Relaxed structures from a DFT study of W on Au's site at the 1/2⟨110⟩ 60° dislocation in Au (Fm-3m)

They can include metastable forms and reference structures, such as a clean host or a free molecule. Learned potentials proposed many of the starting structures, and made any amorphous part.

The defect in the dipole's cell (Au629W), relaxed in PBEsol with the first 423 atoms held:
630
Lattice="43.9403 0 -0.7218 1.2405 28.2963 0.7132 0 0 8.6613" pbc="T T T"
Au 20.598 1.246 -0.286
Au 22.343 3.484 -0.265
Au 42.462 10.467 -0.264
Au 44.093 12.923 -0.321
Au 29.203 5.614 -0.243
Au 34.266 5.583 -0.192
Au 24.117 5.735 -0.234
Au 30.933 7.942 -0.177
Au 25.957 8.037 -0.189
Au 40.888 8.031 -0.162
Au 37.557 10.347 -0.157
Au 39.202 12.779 -0.186
Au 41.219 1.049 -0.068
Au 39.33 5.637 -0.109
Au 35.922 7.942 -0.146
Au 32.637 10.303 -0.128
Au 27.719 10.375 -0.126
Au 42.842 3.41 -0.025
Au 24.541 12.894 -0.036
Au 21.354 15.452 0.074
Au 19.93 20.302 0.224
Au 3.418 10.666 0.269
Au 1.867 8.208 0.388
Au 1.799 15.387 0.369
Au 20.11 27.293 0.397
Au 0.494 5.775 0.713
Au 44.384 24.811 0.692
Au 2.457 1.239 0.805
Au 4.097 3.591 0.917
Au 7.662 1.351 1.085
Au 18.012 1.334 1.193
Au 12.848 1.4 1.218
Au 19.751 3.582 1.217
Au 31.735 5.588 1.218
Au 26.666 5.664 1.198
Au 21.545 5.822 1.233
Au 5.761 5.899 1.224
Au 43.357 8.107 1.224
Au 40.011 10.398 1.245
Au 41.647 12.837 1.196
Au 43.294 15.285 1.17
Au 9.334 3.659 1.262
Au 14.542 3.7 1.284
Au 36.798 5.597 1.295
Au 16.305 5.97 1.303
Au 33.429 7.931 1.283
Au 28.44 7.978 1.257
Au 38.409 7.977 1.301
Au 23.492 8.119 1.263
Au 18.646 8.322 1.307
Au 30.175 10.324 1.317
Au 35.1 10.313 1.308
Au 25.274 10.454 1.323
Au 43.805 1.14 1.448
Au 40.27 3.332 1.357
Au 41.872 5.698 1.374
Au 11.007 5.981 1.366
Au 9.122 8.33 1.445
Au 13.89 8.419 1.369
Au 20.42 10.669 1.357
Au 15.572 10.831 1.417
Au 22.11 13.006 1.426
Au 10.721 10.801 1.496
Au 12.356 13.234 1.533
Au 17.24 13.196 1.471
Au 18.917 15.545 1.533
Au 4.005 22.616 1.545
Au 2.067 27.171 1.468
Au 5.866 10.718 1.619
Au 7.485 13.149 1.627
Au 9.132 15.587 1.625
Au 14.023 15.634 1.564
Au 20.619 17.889 1.6
Au 10.79 18.008 1.618
Au 15.715 18.008 1.606
Au 7.477 20.34 1.625
Au 12.456 20.394 1.639
Au 9.081 22.722 1.625
Au 5.604 24.982 1.56
Au 7.237 27.334 1.633
Au 4.296 8.295 1.67
Au 4.246 15.476 1.737
Au 5.88 17.917 1.686
Au 2.531 20.204 1.712
Au 17.445 20.357 1.665
Au 14.144 22.739 1.703
Au 19.211 22.674 1.725
Au 10.732 25.063 1.705
Au 0.971 10.565 1.813
Au 2.598 13.026 1.765
Au 0.98 17.745 1.847
Au 20.953 24.951 1.775
Au 15.841 25.058 1.786
Au 12.407 27.382 1.825
Au 17.54 27.356 1.858
Au 43.414 27.073 2.108
Au 1.488 3.501 2.22
Au 3.093 5.848 2.314
Au 5.052 1.319 2.366
Au 20.598 1.246 2.601
Au 10.262 1.38 2.627
Au 22.343 3.484 2.622
Au 6.723 3.623 2.591
Au 29.203 5.614 2.644
Au 42.462 10.467 2.623
Au 44.093 12.923 2.566
Au 44.024 20.101 2.555
Au 15.429 1.388 2.66
Au 11.938 3.695 2.737
Au 17.148 3.66 2.698
Au 34.266 5.583 2.695
Au 24.117 5.735 2.653
Au 18.942 5.908 2.709
Au 30.933 7.942 2.711
Au 35.922 7.942 2.741
Au 25.957 8.037 2.698
Au 40.888 8.031 2.725
Au 21.054 8.219 2.725
Au 37.557 10.347 2.73
Au 39.202 12.779 2.701
Au 41.219 1.049 2.819
Au 39.33 5.637 2.779
Au 8.383 5.939 2.796
Au 13.651 5.997 2.784
Au 11.514 8.386 2.846
Au 16.263 8.397 2.781
Au 32.637 10.303 2.759
Au 27.719 10.375 2.761
Au 22.843 10.556 2.78
Au 17.998 10.77 2.828
Au 42.842 3.41 2.863
Au 13.146 10.839 2.897
Au 24.541 12.894 2.851
Au 19.678 13.114 2.891
Au 14.798 13.238 2.943
Au 1.439 22.538 2.922
Au 3.031 24.902 2.941
Au 6.713 8.3 2.967
Au 8.297 10.752 2.992
Au 9.92 13.196 3.019
Au 21.354 15.452 2.961
Au 11.576 15.624 3.033
Au 16.472 15.608 2.99
Au 18.173 17.963 3.049
Au 6.548 22.679 3.028
Au 4.653 27.264 2.984
Au 5.044 13.1 3.134
Au 6.69 15.538 3.118
Au 8.333 17.971 3.086
Au 13.252 18.023 3.052
Au 4.998 20.283 3.091
Au 19.93 20.302 3.111
Au 9.963 20.378 3.069
Au 14.952 20.387 3.098
Au 11.613 22.74 3.112
Au 8.168 25.039 3.072
Au 3.418 10.666 3.156
Au 3.428 17.845 3.199
Au 16.676 22.719 3.165
Au 18.393 25.019 3.232
Au 13.289 25.069 3.204
Au 9.827 27.364 3.191
Au 1.867 8.208 3.275
Au 1.799 15.387 3.256
Au 20.11 27.293 3.284
Au 14.975 27.384 3.3
Au 0.494 5.775 3.6
Au 44.384 24.811 3.579
Au 2.457 1.239 3.692
Au 4.097 3.591 3.804
Au 7.662 1.351 3.972
Au 18.012 1.334 4.08
Au 12.848 1.4 4.105
Au 19.751 3.582 4.104
Au 9.334 3.659 4.149
Au 31.735 5.588 4.105
Au 26.666 5.664 4.085
Au 21.545 5.822 4.12
Au 5.761 5.899 4.111
Au 28.44 7.978 4.144
Au 43.357 8.107 4.111
Au 40.011 10.398 4.132
Au 41.647 12.837 4.083
Au 43.294 15.285 4.057
Au 40.27 3.332 4.244
Au 14.542 3.7 4.171
Au 36.798 5.597 4.182
Au 16.305 5.97 4.191
Au 33.429 7.931 4.17
Au 38.409 7.977 4.188
Au 23.492 8.119 4.15
Au 18.646 8.322 4.194
Au 30.175 10.324 4.204
Au 35.1 10.313 4.195
Au 25.274 10.454 4.21
Au 20.42 10.669 4.245
Au 43.805 1.14 4.335
Au 41.872 5.698 4.261
Au 11.007 5.981 4.253
Au 9.122 8.33 4.332
Au 13.89 8.419 4.257
Au 15.572 10.831 4.304
Au 22.11 13.006 4.313
Au 10.721 10.801 4.383
Au 12.356 13.234 4.42
Au 17.24 13.196 4.358
Au 18.917 15.545 4.42
Au 4.005 22.616 4.433
Au 5.604 24.982 4.447
Au 2.067 27.171 4.355
Au 5.866 10.718 4.506
Au 7.485 13.149 4.514
Au 9.132 15.587 4.512
Au 14.023 15.634 4.451
Au 20.619 17.889 4.487
Au 10.79 18.008 4.505
Au 15.715 18.008 4.493
Au 7.477 20.34 4.512
Au 12.456 20.394 4.526
Au 9.081 22.722 4.512
Au 7.237 27.334 4.52
Au 4.296 8.295 4.557
Au 4.246 15.476 4.624
Au 5.88 17.917 4.573
Au 2.531 20.204 4.599
Au 17.445 20.357 4.552
Au 14.144 22.739 4.59
Au 19.211 22.674 4.612
Au 10.732 25.063 4.592
Au 0.971 10.565 4.7
Au 2.598 13.026 4.652
Au 0.98 17.745 4.734
Au 20.953 24.951 4.662
Au 15.841 25.058 4.673
Au 12.407 27.382 4.712
Au 17.54 27.356 4.746
Au 43.414 27.073 4.996
Au 1.488 3.501 5.107
Au 3.093 5.848 5.201
Au 5.052 1.319 5.253
Au 44.024 20.101 5.442
Au 20.598 1.246 5.488
Au 10.262 1.38 5.514
Au 15.429 1.388 5.547
Au 22.343 3.484 5.51
Au 6.723 3.623 5.478
Au 29.203 5.614 5.531
Au 24.117 5.735 5.54
Au 42.462 10.467 5.51
Au 44.093 12.923 5.453
Au 11.938 3.695 5.624
Au 17.148 3.66 5.586
Au 34.266 5.583 5.582
Au 18.942 5.908 5.596
Au 30.933 7.942 5.598
Au 35.922 7.942 5.628
Au 25.957 8.037 5.586
Au 40.888 8.031 5.612
Au 21.054 8.219 5.612
Au 32.637 10.303 5.647
Au 37.557 10.347 5.617
Au 27.719 10.375 5.648
Au 39.202 12.779 5.588
Au 41.219 1.049 5.706
Au 39.33 5.637 5.666
Au 8.383 5.94 5.683
Au 13.651 5.997 5.671
Au 11.514 8.386 5.733
Au 16.263 8.397 5.668
Au 22.843 10.556 5.667
Au 17.998 10.77 5.715
Au 24.541 12.894 5.738
Au 42.842 3.41 5.75
Au 13.145 10.839 5.784
Au 19.678 13.114 5.778
Au 14.798 13.238 5.83
Au 21.354 15.452 5.848
Au 1.439 22.538 5.809
Au 3.031 24.902 5.828
Au 6.713 8.3 5.855
Au 8.297 10.752 5.879
Au 9.92 13.196 5.906
Au 11.576 15.624 5.92
Au 16.472 15.608 5.877
Au 13.252 18.023 5.939
Au 18.173 17.963 5.936
Au 6.548 22.679 5.916
Au 4.653 27.264 5.871
Au 3.418 10.666 6.043
Au 5.044 13.1 6.021
Au 6.69 15.538 6.005
Au 8.333 17.971 5.973
Au 4.998 20.283 5.978
Au 19.93 20.302 5.998
Au 9.963 20.378 5.956
Au 14.952 20.387 5.985
Au 11.613 22.74 5.999
Au 8.168 25.039 5.959
Au 1.799 15.387 6.143
Au 3.428 17.845 6.086
Au 16.676 22.719 6.052
Au 18.393 25.019 6.119
Au 13.289 25.069 6.091
Au 9.827 27.364 6.078
Au 1.867 8.208 6.162
Au 20.11 27.293 6.171
Au 14.975 27.384 6.187
Au 0.494 5.775 6.487
Au 44.384 24.811 6.466
Au 2.457 1.239 6.579
Au 4.097 3.591 6.692
Au 7.662 1.351 6.859
Au 43.294 15.285 6.944
Au 18.012 1.334 6.968
Au 12.848 1.4 6.992
Au 19.751 3.582 6.991
Au 9.334 3.659 7.037
Au 31.735 5.588 6.992
Au 26.666 5.664 6.973
Au 21.545 5.822 7.007
Au 5.761 5.899 6.998
Au 28.44 7.978 7.031
Au 23.492 8.119 7.038
Au 43.357 8.107 6.999
Au 40.011 10.398 7.019
Au 41.647 12.837 6.971
Au 40.27 3.332 7.131
Au 14.542 3.7 7.058
Au 36.798 5.597 7.069
Au 41.872 5.698 7.149
Au 11.007 5.981 7.14
Au 16.305 5.97 7.078
Au 33.429 7.931 7.057
Au 38.409 7.977 7.075
Au 18.646 8.322 7.081
Au 13.89 8.419 7.144
Au 30.175 10.324 7.091
Au 35.1 10.313 7.083
Au 25.274 10.454 7.098
Au 20.42 10.669 7.131
Au 43.805 1.14 7.223
Au 9.122 8.33 7.219
Au 15.572 10.831 7.191
Au 22.11 13.006 7.2
Au 17.24 13.196 7.245
Au 2.067 27.171 7.242
Au 10.721 10.801 7.27
Au 12.356 13.234 7.307
Au 18.917 15.545 7.307
Au 14.023 15.634 7.338
Au 4.005 22.616 7.32
Au 5.604 24.982 7.334
Au 4.296 8.295 7.444
Au 5.866 10.718 7.393
Au 7.485 13.149 7.402
Au 9.132 15.587 7.399
Au 20.619 17.889 7.374
Au 10.79 18.008 7.392
Au 15.715 18.008 7.38
Au 7.477 20.34 7.399
Au 12.456 20.394 7.413
Au 17.445 20.357 7.439
Au 9.081 22.722 7.399
Au 7.237 27.334 7.407
Au 2.598 13.026 7.539
Au 4.246 15.476 7.511
Au 5.88 17.917 7.461
Au 2.531 20.204 7.486
Au 14.144 22.739 7.477
Au 19.211 22.674 7.499
Au 20.953 24.951 7.549
Au 10.732 25.063 7.479
Au 0.971 10.565 7.586
Au 0.98 17.745 7.621
Au 15.841 25.058 7.56
Au 12.407 27.382 7.599
Au 17.54 27.356 7.633
Au 43.414 27.073 7.883
Au 1.488 3.502 7.994
Au 5.052 1.319 8.14
Au 3.093 5.848 8.088
Au 44.024 20.101 8.33
Au 10.262 1.38 8.401
Au 15.429 1.388 8.434
Au 6.723 3.623 8.365
Au 11.938 3.695 8.511
Au 17.148 3.66 8.472
Au 18.942 5.908 8.483
Au 21.054 8.219 8.499
Au 8.383 5.939 8.569
Au 13.651 5.997 8.558
Au 11.514 8.386 8.62
Au 16.263 8.397 8.555
Au 22.843 10.556 8.554
Au 17.998 10.77 8.602
Au 6.713 8.3 8.741
Au 13.146 10.839 8.671
Au 19.678 13.114 8.665
Au 14.798 13.238 8.717
Au 1.439 22.538 8.695
Au 3.031 24.902 8.715
Au 8.297 10.752 8.766
Au 9.92 13.196 8.793
Au 11.576 15.624 8.807
Au 16.472 15.608 8.764
Au 13.252 18.023 8.826
Au 18.173 17.963 8.823
Au 9.963 20.378 8.843
Au 6.548 22.679 8.802
Au 8.168 25.039 8.846
Au 4.653 27.264 8.757
Au 5.044 13.1 8.908
Au 6.69 15.538 8.892
Au 8.333 17.971 8.86
Au 4.998 20.283 8.865
Au 14.952 20.387 8.872
Au 11.613 22.74 8.886
Au 16.676 22.719 8.939
Au 3.428 17.845 8.973
Au 18.393 25.019 9.006
Au 13.289 25.069 8.977
Au 9.827 27.364 8.965
Au 14.975 27.384 9.074
Au 25.76 1.041 -0.353
Au 30.894 0.951 -0.374
Au 36.049 0.958 -0.276
Au 27.479 3.313 -0.306
Au 32.585 3.258 -0.282
Au 37.71 3.283 -0.156
Au 40.848 15.216 -0.198
Au 42.471 17.648 -0.215
Au 29.425 12.727 -0.064
Au 34.316 12.703 -0.104
Au 35.972 15.123 -0.084
Au 37.592 17.569 -0.052
Au 31.099 15.097 -0.012
Au 26.219 15.228 0.036
Au 32.735 17.513 0.04
Au 39.17 20.025 -0.02
Au 27.898 17.562 0.102
Au 23.05 17.79 0.146
Au 34.339 19.955 0.1
Au 37.46 22.377 0.133
Au 29.596 19.917 0.153
Au 24.825 20.126 0.205
W 32.266 22.337 0.156
Au 26.982 22.421 0.22
Au 33.897 24.609 0.2
Au 28.703 24.678 0.238
Au 21.763 22.609 0.273
Au 39.142 24.69 0.314
Au 23.535 24.855 0.305
Au 30.438 26.942 0.272
Au 35.602 26.934 0.295
Au 25.276 27.088 0.33
Au 40.817 26.994 0.54
Au 42.773 22.466 0.583
Au 33.469 0.945 1.094
Au 28.331 0.975 1.072
Au 23.183 1.137 1.121
Au 30.031 3.277 1.138
Au 35.144 3.259 1.212
Au 24.918 3.386 1.153
Au 38.638 0.983 1.278
Au 36.761 12.733 1.306
Au 38.407 15.171 1.308
Au 40.021 17.603 1.323
Au 41.591 20.023 1.279
Au 31.872 12.698 1.365
Au 26.977 12.792 1.392
Au 33.536 15.103 1.399
Au 35.166 17.526 1.438
Au 28.656 15.134 1.457
Au 23.785 15.338 1.5
Au 30.323 17.503 1.522
Au 36.752 19.986 1.493
Au 25.471 17.67 1.57
Au 27.225 20.009 1.627
Au 31.984 19.974 1.566
Au 34.789 22.34 1.573
Au 29.705 22.354 1.593
Au 31.365 24.619 1.62
Au 22.393 20.23 1.665
Au 40.101 22.416 1.682
Au 24.347 22.52 1.697
Au 26.131 24.748 1.716
Au 36.534 24.658 1.655
Au 33.028 26.939 1.713
Au 27.86 27.001 1.744
Au 38.211 26.968 1.824
Au 22.69 27.197 1.81
Au 41.77 24.723 1.984
Au 25.762 1.042 2.535
Au 30.894 0.952 2.51
Au 36.052 0.962 2.611
Au 27.478 3.32 2.578
Au 32.586 3.258 2.604
Au 37.708 3.28 2.731
Au 40.847 15.217 2.69
Au 42.47 17.648 2.672
Au 29.424 12.726 2.824
Au 34.317 12.702 2.782
Au 35.973 15.125 2.802
Au 37.588 17.57 2.835
Au 31.099 15.095 2.876
Au 26.219 15.227 2.923
Au 32.738 17.505 2.927
Au 39.166 20.026 2.865
Au 27.895 17.564 2.99
Au 23.049 17.79 3.033
Au 29.606 19.928 3.042
Au 34.372 19.919 3
Au 32.253 22.356 3.017
Au 37.459 22.376 3.011
Au 24.828 20.126 3.095
Au 26.986 22.431 3.098
Au 28.749 24.668 3.113
Au 33.967 24.663 3.107
Au 21.764 22.61 3.161
Au 39.148 24.691 3.2
Au 23.538 24.855 3.192
Au 30.449 26.941 3.155
Au 35.626 26.954 3.182
Au 25.279 27.088 3.218
Au 40.821 26.996 3.427
Au 42.775 22.467 3.47
Au 33.471 0.95 3.983
Au 28.327 0.985 3.957
Au 23.183 1.139 4.008
Au 30.032 3.272 4.025
Au 24.919 3.388 4.04
Au 35.145 3.262 4.1
Au 38.641 0.985 4.166
Au 36.76 12.731 4.193
Au 38.407 15.17 4.194
Au 40.02 17.605 4.209
Au 41.589 20.025 4.164
Au 31.873 12.695 4.251
Au 26.979 12.795 4.279
Au 28.658 15.14 4.344
Au 33.537 15.09 4.288
Au 35.164 17.514 4.331
Au 23.786 15.34 4.387
Au 30.324 17.503 4.405
Au 36.767 19.988 4.388
Au 25.473 17.673 4.458
Au 31.98 19.938 4.462
Au 27.231 20.022 4.511
Au 34.864 22.342 4.469
Au 29.599 22.359 4.508
Au 31.343 24.639 4.534
Au 36.558 24.665 4.545
Au 22.392 20.23 4.551
Au 40.097 22.416 4.567
Au 24.352 22.524 4.582
Au 26.142 24.749 4.602
Au 33.024 26.948 4.599
Au 27.87 26.997 4.628
Au 38.22 26.973 4.712
Au 22.689 27.197 4.696
Au 41.771 24.722 4.873
Au 30.895 0.948 5.402
Au 25.76 1.043 5.421
Au 36.053 0.963 5.499
Au 27.478 3.318 5.47
Au 32.585 3.258 5.492
Au 37.71 3.282 5.619
Au 40.847 15.216 5.576
Au 42.469 17.649 5.558
Au 29.423 12.726 5.711
Au 34.318 12.698 5.673
Au 35.973 15.124 5.69
Au 37.591 17.569 5.723
Au 31.099 15.095 5.763
Au 26.219 15.227 5.81
Au 32.739 17.509 5.817
Au 39.171 20.026 5.757
Au 27.895 17.565 5.877
Au 23.05 17.79 5.919
Au 29.606 19.929 5.926
Au 34.371 19.927 5.863
Au 37.455 22.375 5.916
Au 33.966 24.664 5.949
Au 24.828 20.127 5.977
Au 26.985 22.431 6.003
Au 32.239 22.364 5.958
Au 21.765 22.61 6.047
Au 28.751 24.666 6.015
Au 30.449 26.941 6.049
Au 39.141 24.69 6.089
Au 23.537 24.856 6.079
Au 35.626 26.956 6.07
Au 25.277 27.089 6.103
Au 40.818 26.994 6.316
Au 42.772 22.466 6.356
Au 28.331 0.975 6.843
Au 33.468 0.945 6.873
Au 23.183 1.138 6.895
Au 30.031 3.275 6.912
Au 24.918 3.388 6.927
Au 35.144 3.259 6.988
Au 38.636 0.982 7.054
Au 31.872 12.696 7.138
Au 36.761 12.734 7.079
Au 38.407 15.171 7.083
Au 40.022 17.603 7.096
Au 41.592 20.023 7.053
Au 26.978 12.792 7.167
Au 28.656 15.136 7.231
Au 33.535 15.103 7.173
Au 35.166 17.524 7.222
Au 23.785 15.338 7.274
Au 30.324 17.505 7.288
Au 25.47 17.669 7.344
Au 36.752 19.989 7.281
Au 27.223 20.009 7.398
Au 31.979 19.979 7.36
Au 22.394 20.228 7.436
Au 29.697 22.359 7.421
Au 34.781 22.351 7.367
Au 36.529 24.659 7.436
Au 40.1 22.415 7.453
Au 24.346 22.52 7.47
Au 31.365 24.62 7.453
Au 26.131 24.747 7.485
Au 33.03 26.937 7.488
Au 27.861 27 7.509
Au 38.208 26.967 7.602
Au 22.69 27.197 7.583
Au 41.768 24.721 7.758
